Relaxed structures: Fd-3m ScNi2(111) on Fd-3m PrPt2(111)

4 cells of ScNi2(111) on 3 of PrPt2(111), with [1-10] along [1-21]; the film is strained by −1.6% and −1.6% in the plane and +1.2% along its normal. The learned potential PET-MAD placed the film on the substrate, for up to three pairs of terminations. DFT then relaxed up to 6 Å on each side of the interface, with the rest of the substrate held and the rest of the film rigid, and the same atoms of each slab alone.

The interface (48 Ni, 18 Pr, 36 Pt and 24 Sc atoms), relaxed in r2SCAN+rVV10:
126
Lattice="0 9.5147 0 -8.24 -4.7574 0 0 0 38.4" pbc="T T F"
Pr -5.495 0.01 6.798
Pr -0.001 0.01 6.798
Pr -2.748 4.767 6.798
Pt -6.846 -2.38 8.318
Pt -8.233 0.015 8.315
Pt -2.74 0.015 8.315
Pt -6.865 2.371 8.31
Pt -4.099 2.377 8.318
Pt -1.372 2.371 8.31
Pt -5.487 4.772 8.315
Pt -4.119 7.129 8.31
Pt -1.352 7.135 8.318
Pr -8.239 -4.753 10.08
Pr -5.492 0.004 10.08
Pr -2.745 4.761 10.08
Pt -2.747 -1.586 10.588
Pt -5.493 3.171 10.588
Pt 0 3.171 10.588
Pr -5.496 -3.169 11.153
Pr -2.749 1.589 11.153
Pr -0.003 6.346 11.153
Pt -6.867 -0.793 12.844
Pt -4.12 -0.793 12.844
Pt -1.373 -0.793 12.844
Pt -5.493 1.586 12.844
Pt 0 1.586 12.844
Pt -6.867 3.965 12.844
Pt -4.12 3.965 12.844
Pt -1.373 3.965 12.844
Pt -2.747 6.343 12.844
Pr -2.737 1.572 14.524
Pr -5.498 6.324 14.529
Pr -0.007 6.336 14.529
Pt -5.497 -0.02 15.065
Pt -8.214 4.737 15.095
Pt -2.753 4.75 15.061
Pr -8.221 -1.601 15.639
Pr -2.758 -1.58 15.642
Pr -5.516 3.132 15.638
Pt -5.545 -1.604 17.33
Pt -4.115 0.748 17.309
Pt -1.395 0.709 17.321
Pt -6.854 0.802 17.32
Pt -2.771 3.125 17.251
Pt -1.336 5.496 17.257
Pt -4.131 5.563 17.252
Pt -6.913 -3.959 17.383
Pt -8.21 3.168 17.389
Pr -0.292 3.023 18.964
Pr -5.352 3.439 18.952
Pr -2.625 7.601 18.967
Sc -5.493 0.016 19.535
Pt -5.761 -2.991 19.719
Pt -2.789 1.171 19.666
Pt -8.005 1.609 19.674
Sc -0.037 9.29 20.296
Sc -3.633 2.8 21.635
Sc -0.676 4.649 21.643
Sc -3.912 6.259 21.646
Ni -1.249 2.01 21.677
Ni -5.71 4.459 21.68
Ni -1.394 7.107 21.695
Ni -5.58 -0.561 21.816
Sc -2.854 -0.203 22.08
Sc -6.832 2.082 22.087
Sc -6.954 -2.703 22.16
Ni -6.934 -0.285 23.734
Ni -4.855 0.864 23.658
Ni -0.722 0.869 23.727
Ni -4.932 3.247 23.736
Ni -0.717 3.227 23.749
Ni -6.962 4.442 23.724
Ni -0.74 8.075 23.742
Ni -4.869 -1.517 23.805
Ni -2.763 2.005 23.781
Ni -4.94 5.624 23.801
Ni -0.708 5.739 23.794
Ni -2.772 6.9 23.769
Sc -2.802 4.452 24.826
Sc -6.942 -2.7 25.209
Sc -2.791 -0.314 25.172
Sc -6.927 2.083 25.165
Ni -4.193 2.058 25.712
Ni -0.062 4.447 25.729
Ni -4.168 6.807 25.745
Ni -0.053 9.212 25.746
Sc -5.548 -0.305 26.213
Sc -1.464 2.114 26.229
Sc -5.5 4.437 26.231
Sc -1.453 6.788 26.235
Ni -7.611 -3.883 27.698
Ni -5.545 -2.689 27.701
Ni -7.611 -1.497 27.699
Ni -3.491 -1.504 27.698
Ni -1.425 -0.31 27.701
Ni -7.611 0.875 27.698
Ni -3.491 0.882 27.699
Ni -5.545 2.069 27.701
Ni -7.611 3.261 27.699
Ni -3.491 3.253 27.698
Ni -1.425 4.447 27.701
Ni -3.491 5.639 27.699
Sc -5.55 -0.312 29.21
Sc -1.43 2.067 29.21
Sc -5.55 4.446 29.21
Sc -1.43 6.824 29.21
Ni -6.924 -2.69 29.649
Ni -2.804 -0.311 29.649
Ni -6.924 2.068 29.649
Ni -2.804 4.446 29.649
Sc -4.177 2.068 30.403
Sc -0.057 4.446 30.403
Sc -4.177 6.825 30.403
Sc -0.057 9.204 30.403
Ni -6.229 -1.489 31.551
Ni -4.191 -0.313 31.554
Ni -6.23 0.864 31.551
Ni -2.109 0.89 31.551
Ni -0.071 2.066 31.554
Ni -2.11 3.243 31.551
Ni -6.229 3.269 31.551
Ni -4.191 4.445 31.554
Ni -6.23 5.621 31.551
Ni -2.109 5.647 31.551
Ni -0.071 6.823 31.554
Ni -2.11 8 31.551

The strained slab of Fd-3m ScNi2(111) alone (48 Ni and 24 Sc atoms), relaxed in r2SCAN+rVV10:
72
Lattice="0 9.5147 0 -8.24 -4.7574 0 0 0 24" pbc="T T F"
Sc -4.179 2.025 6.768
Sc -0.059 4.404 6.768
Sc -4.179 6.783 6.768
Sc -0.059 9.161 6.768
Ni -5.553 -0.354 7.354
Ni -1.433 2.025 7.354
Ni -5.553 4.403 7.354
Ni -1.433 6.782 7.354
Sc -6.923 -2.728 7.959
Sc -2.803 -0.349 7.959
Sc -6.923 2.029 7.959
Sc -2.803 4.408 7.959
Ni -4.866 -1.557 9.324
Ni -6.94 -0.36 9.324
Ni -4.867 0.835 9.33
Ni -0.746 0.821 9.324
Ni -2.82 2.018 9.324
Ni -4.866 3.2 9.324
Ni -0.747 3.214 9.33
Ni -6.94 4.397 9.324
Ni -4.867 5.593 9.33
Ni -0.746 5.579 9.324
Ni -2.82 6.776 9.324
Ni -0.747 7.971 9.33
Sc -6.93 -2.737 10.858
Sc -2.81 -0.359 10.858
Sc -6.93 2.02 10.858
Sc -2.81 4.399 10.858
Ni -4.181 2.024 11.336
Ni -0.061 4.403 11.336
Ni -4.181 6.782 11.336
Ni -0.061 9.16 11.336
Sc -5.554 -0.354 11.834
Sc -1.434 2.025 11.834
Sc -5.554 4.404 11.834
Sc -1.434 6.782 11.834
Ni -7.616 -3.925 13.314
Ni -5.549 -2.731 13.317
Ni -7.615 -1.539 13.314
Ni -3.496 -1.546 13.314
Ni -1.429 -0.352 13.317
Ni -7.616 0.833 13.314
Ni -3.495 0.84 13.314
Ni -5.549 2.026 13.317
Ni -7.615 3.218 13.314
Ni -3.496 3.211 13.314
Ni -1.429 4.405 13.317
Ni -3.495 5.597 13.314
Sc -5.554 -0.354 14.826
Sc -1.434 2.025 14.826
Sc -5.554 4.404 14.826
Sc -1.434 6.782 14.826
Ni -6.929 -2.732 15.264
Ni -2.809 -0.353 15.264
Ni -6.929 2.026 15.264
Ni -2.809 4.404 15.264
Sc -4.181 2.026 16.019
Sc -0.061 4.404 16.019
Sc -4.181 6.783 16.019
Sc -0.061 9.162 16.019
Ni -6.234 -1.531 17.167
Ni -4.196 -0.355 17.169
Ni -6.234 0.822 17.167
Ni -2.114 0.848 17.167
Ni -0.076 2.024 17.169
Ni -6.234 3.227 17.167
Ni -2.114 3.2 17.167
Ni -4.196 4.402 17.169
Ni -6.234 5.579 17.167
Ni -2.114 5.605 17.167
Ni -0.076 6.781 17.169
Ni -2.114 7.958 17.167

The interface (48 Ni, 18 Pr, 36 Pt and 24 Sc atoms), relaxed in r2SCAN+rVV10:
126
Lattice="0 9.5147 0 -8.24 -4.7574 0 0 0 38.4" pbc="T T F"
Pr -5.495 0.01 6.666
Pr -0.001 0.01 6.666
Pr -2.748 4.767 6.666
Pt -6.846 -2.38 8.187
Pt -8.233 0.015 8.184
Pt -2.74 0.015 8.184
Pt -6.865 2.371 8.179
Pt -4.099 2.377 8.187
Pt -1.372 2.371 8.179
Pt -5.487 4.772 8.184
Pt -4.119 7.129 8.179
Pt -1.352 7.135 8.187
Pr -8.239 -4.753 9.949
Pr -5.492 0.004 9.949
Pr -2.745 4.761 9.949
Pt -2.747 -1.586 10.457
Pt -5.493 3.171 10.457
Pt 0 3.171 10.457
Pr -5.496 -3.169 11.021
Pr -2.749 1.589 11.021
Pr -0.003 6.346 11.021
Pt -6.867 -0.793 12.713
Pt -4.12 -0.793 12.713
Pt -1.373 -0.793 12.713
Pt -5.493 1.586 12.713
Pt 0 1.586 12.713
Pt -6.867 3.965 12.713
Pt -4.12 3.965 12.713
Pt -1.373 3.965 12.713
Pt -2.747 6.343 12.713
Pr -8.235 1.584 14.373
Pr -2.74 1.585 14.38
Pr -5.49 6.341 14.452
Pt -5.485 -0.065 14.937
Pt -8.179 4.789 14.938
Pt -2.8 4.783 14.935
Pr -8.238 -1.587 15.55
Pr -2.743 -1.583 15.542
Pr -5.486 3.167 15.544
Pt -6.873 0.783 17.087
Pt -4.125 0.791 17.103
Pt -1.371 0.791 17.096
Pt -8.223 3.175 17.097
Pt -2.746 3.177 17.101
Pt -1.382 5.567 17.089
Pt -5.502 -1.592 17.243
Pt -6.86 5.553 17.244
Pt -4.126 5.56 17.229
Pr -2.706 7.942 18.948
Pr -5.509 3.133 18.951
Pr -0.033 3.204 18.955
Pt -2.747 1.592 19.259
Pt -0.005 6.334 19.263
Pt -5.487 6.34 19.627
Ni -5.5 -0.854 21.245
Ni -7.491 5.178 21.24
Ni -3.48 5.195 21.223
Ni -7.564 0.381 21.309
Ni -3.459 0.384 21.287
Ni -1.345 1.571 21.292
Ni -7.527 2.769 21.299
Ni -3.424 2.808 21.302
Ni -1.371 6.367 21.32
Ni -7.518 -2.042 21.427
Ni -3.498 -1.977 21.425
Ni -5.454 4.025 21.425
Sc -1.371 -0.778 22.468
Sc -5.48 1.58 22.472
Sc -1.378 3.959 22.481
Sc -5.488 6.342 22.537
Ni -2.744 1.581 23.239
Ni -6.831 -0.761 23.258
Ni -6.913 3.974 23.253
Ni -2.739 6.288 23.254
Sc -8.237 1.59 23.718
Sc -4.12 -0.784 23.754
Sc -0.001 1.573 23.754
Sc -4.108 3.961 23.755
Ni -6.176 -1.987 25.229
Ni -8.236 -0.793 25.211
Ni -6.176 0.401 25.235
Ni -2.056 0.388 25.215
Ni -4.119 1.584 25.216
Ni -6.178 2.775 25.214
Ni -2.055 2.772 25.213
Ni -2.056 5.146 25.237
Ni -6.175 5.156 25.223
Ni -4.122 6.342 25.231
Ni -2.056 7.526 25.207
Ni -0.001 8.718 25.239
Sc -8.238 -3.173 26.696
Sc -4.118 -0.795 26.696
Sc -8.238 1.584 26.696
Sc -4.118 3.963 26.696
Ni -5.491 1.583 27.217
Ni -1.371 3.961 27.217
Ni -5.491 6.34 27.217
Ni -1.371 8.719 27.217
Sc -6.864 -0.794 27.685
Sc -2.744 1.584 27.685
Sc -6.864 3.963 27.685
Sc -2.744 6.342 27.685
Ni -6.861 -3.177 29.218
Ni -4.806 -1.993 29.217
Ni -2.741 -0.798 29.218
Ni -4.806 0.395 29.218
Ni -0.686 0.386 29.217
Ni -6.861 1.581 29.218
Ni -4.806 2.764 29.217
Ni -0.686 2.774 29.218
Ni -2.741 3.959 29.218
Ni -0.686 5.143 29.217
Ni -4.806 5.153 29.218
Ni -0.686 7.531 29.218
Sc -6.861 -0.799 30.603
Sc -2.741 1.58 30.603
Sc -6.861 3.958 30.603
Sc -2.741 6.337 30.603
Ni -8.235 -3.179 31.184
Ni -4.115 -0.801 31.184
Ni -8.235 1.578 31.184
Ni -4.115 3.957 31.184
Sc -5.49 1.583 31.724
Sc -1.37 3.961 31.724
Sc -5.49 6.34 31.724
Sc -1.37 8.719 31.724

The strained slab of Fd-3m ScNi2(111) alone (48 Ni and 24 Sc atoms), relaxed in r2SCAN+rVV10:
72
Lattice="0 9.5147 0 -8.24 -4.7574 0 0 0 24" pbc="T T F"
Ni -7.555 -4.347 6.814
Ni -7.556 -1.987 6.803
Ni -3.435 -1.968 6.814
Ni -5.479 -0.788 6.814
Ni -7.555 0.411 6.814
Ni -3.436 0.392 6.803
Ni -1.36 1.591 6.814
Ni -7.556 2.77 6.803
Ni -3.435 2.789 6.814
Ni -5.479 3.969 6.814
Ni -3.436 5.149 6.803
Ni -1.359 6.348 6.814
Sc -5.492 -3.17 7.959
Sc -1.372 -0.791 7.958
Sc -5.492 1.587 7.961
Sc -1.372 3.966 7.96
Ni -6.868 -0.795 8.705
Ni -2.748 1.583 8.705
Ni -6.868 3.962 8.705
Ni -2.748 6.341 8.705
Sc -4.119 -0.793 9.184
Sc 0.001 1.586 9.184
Sc -4.12 3.966 9.184
Sc 0 6.344 9.184
Ni -6.18 -1.982 10.677
Ni -6.179 0.399 10.668
Ni -2.06 0.397 10.677
Ni -4.12 1.587 10.677
Ni -6.18 2.776 10.677
Ni -2.059 2.778 10.668
Ni 0 3.965 10.677
Ni -6.179 5.156 10.668
Ni -2.06 5.154 10.677
Ni -4.12 6.344 10.677
Ni -2.059 7.535 10.668
Ni 0 8.723 10.677
Sc -4.12 -0.79 12.142
Sc 0 1.589 12.142
Sc -4.12 3.967 12.142
Sc 0 6.346 12.142
Ni -5.493 -3.17 12.663
Ni -1.373 -0.791 12.663
Ni -5.493 1.587 12.663
Ni -1.373 3.966 12.663
Sc -6.866 -0.79 13.131
Sc -2.746 1.589 13.131
Sc -6.866 3.968 13.131
Sc -2.746 6.346 13.131
Ni -6.863 -3.172 14.664
Ni -4.809 -1.988 14.663
Ni -2.743 -0.793 14.664
Ni -4.808 0.4 14.664
Ni -0.689 0.39 14.663
Ni -6.863 1.585 14.664
Ni -4.809 2.769 14.663
Ni -0.688 2.779 14.664
Ni -2.743 3.964 14.664
Ni -0.689 5.148 14.663
Ni -4.808 5.157 14.664
Ni -0.688 7.536 14.664
Sc -6.864 -0.795 16.049
Sc -2.744 1.584 16.049
Sc -6.864 3.963 16.049
Sc -2.744 6.341 16.049
Ni -8.237 -3.175 16.63
Ni -4.117 -0.796 16.63
Ni -8.237 1.583 16.63
Ni -4.117 3.961 16.63
Sc -5.492 -3.17 17.17
Sc -1.372 -0.792 17.17
Sc -5.492 1.587 17.17
Sc -1.372 3.966 17.17

The interface (48 Ni, 18 Pr, 36 Pt and 24 Sc atoms), relaxed in r2SCAN+rVV10:
126
Lattice="0 9.5147 0 -8.24 -4.7574 0 0 0 38.4" pbc="T T F"
Pt -6.843 -2.386 7.202
Pt -4.141 -2.388 7.203
Pt -2.747 0.033 7.207
Pt -6.888 2.37 7.203
Pt -4.096 2.371 7.202
Pt -1.394 2.37 7.203
Pt -5.494 4.79 7.207
Pt 0 4.79 7.207
Pt -1.349 7.128 7.202
Pr -5.496 0.003 8.274
Pr -0.003 0.003 8.274
Pr -2.749 4.76 8.274
Pt -5.494 3.169 9.395
Pt -0.001 3.169 9.395
Pt -2.748 7.926 9.395
Pr -5.497 -3.171 9.879
Pr -2.75 1.587 9.879
Pr -0.004 6.344 9.879
Pt -6.867 -0.793 11.599
Pt -4.12 -0.793 11.599
Pt -1.373 -0.793 11.599
Pt -5.493 1.586 11.599
Pt 0 1.586 11.599
Pt -6.867 3.965 11.599
Pt -4.12 3.965 11.599
Pt -1.373 3.965 11.599
Pt -2.747 6.343 11.599
Pr -5.493 -3.172 13.281
Pr -2.747 1.586 13.281
Pr 0 6.343 13.281
Pt -5.465 -0.013 13.811
Pt -0.008 0.035 13.811
Pt -2.772 4.742 13.809
Pr -2.793 -1.557 14.462
Pr -0.01 3.128 14.47
Pr -5.46 3.202 14.48
Pt -6.886 0.803 15.999
Pt -8.237 3.162 16.006
Pt -1.367 5.563 16.009
Pt -5.559 -1.59 16.066
Pt -4.15 0.846 16.07
Pt -1.415 0.757 16.074
Pt -2.708 3.165 16.06
Pt -6.841 5.517 16.057
Pt -4.111 5.608 16.054
Pr -8.227 -1.016 17.91
Pr -5.987 2.879 17.94
Pr -2.258 7.671 17.888
Pt -5.509 -3.177 18.346
Pt -2.777 1.606 18.367
Pr -0.022 0.615 18.75
Pr -3.246 4.491 18.727
Pr -4.961 -0.321 18.766
Pt -0.058 6.347 19.446
Ni -6.353 -2.045 20.588
Ni -2.212 0.37 20.636
Ni -4.165 1.712 20.628
Ni -2.028 2.724 20.644
Ni -6.11 5.095 20.596
Ni -4.178 6.487 20.603
Ni -2.106 7.534 20.75
Ni -6.325 0.431 20.835
Ni -6.266 2.784 20.769
Ni -0.054 3.996 20.762
Ni -2.05 5.239 20.891
Ni -0.037 8.645 20.861
Sc -4.19 -0.772 21.98
Sc -0.047 1.58 21.975
Sc -4.162 3.993 21.964
Sc -0.05 6.356 22.152
Ni -5.549 -3.155 22.6
Ni -1.484 -0.729 22.691
Ni -5.478 1.605 22.684
Ni -1.444 3.904 22.698
Sc -2.801 1.604 23.137
Sc -6.916 -0.818 23.175
Sc -6.885 4.001 23.179
Sc -2.838 6.377 23.185
Ni -6.926 -3.164 24.629
Ni -4.87 -1.964 24.631
Ni -6.918 1.601 24.648
Ni -4.858 5.169 24.633
Ni -0.744 5.163 24.65
Ni -2.813 -0.774 24.669
Ni -4.861 0.411 24.664
Ni -0.745 0.41 24.657
Ni -4.851 2.793 24.656
Ni -0.744 2.778 24.672
Ni -2.803 3.977 24.664
Ni -0.747 7.548 24.651
Sc -6.924 -0.782 26.127
Sc -2.804 1.597 26.127
Sc -6.924 3.975 26.127
Sc -2.804 6.354 26.127
Ni -4.178 -0.783 26.648
Ni -0.058 1.595 26.648
Ni -4.178 3.974 26.648
Ni -0.058 6.353 26.648
Sc -5.551 -3.16 27.116
Sc -1.431 -0.782 27.116
Sc -5.551 1.597 27.116
Sc -1.431 3.976 27.116
Ni -7.612 -4.35 28.649
Ni -7.613 -1.98 28.648
Ni -3.492 -1.971 28.649
Ni -5.547 -0.785 28.648
Ni -7.612 0.408 28.649
Ni -3.493 0.398 28.648
Ni -1.427 1.593 28.648
Ni -7.613 2.777 28.648
Ni -3.492 2.787 28.649
Ni -5.547 3.972 28.648
Ni -3.493 5.156 28.648
Ni -1.427 6.351 28.648
Sc -5.548 -3.165 30.034
Sc -1.428 -0.787 30.034
Sc -5.548 1.592 30.034
Sc -1.428 3.971 30.034
Ni -6.921 -0.788 30.615
Ni -2.801 1.591 30.615
Ni -6.921 3.969 30.615
Ni -2.801 6.348 30.615
Sc -4.176 -0.784 31.155
Sc -0.056 1.595 31.155
Sc -4.176 3.974 31.155
Sc -0.056 6.352 31.155
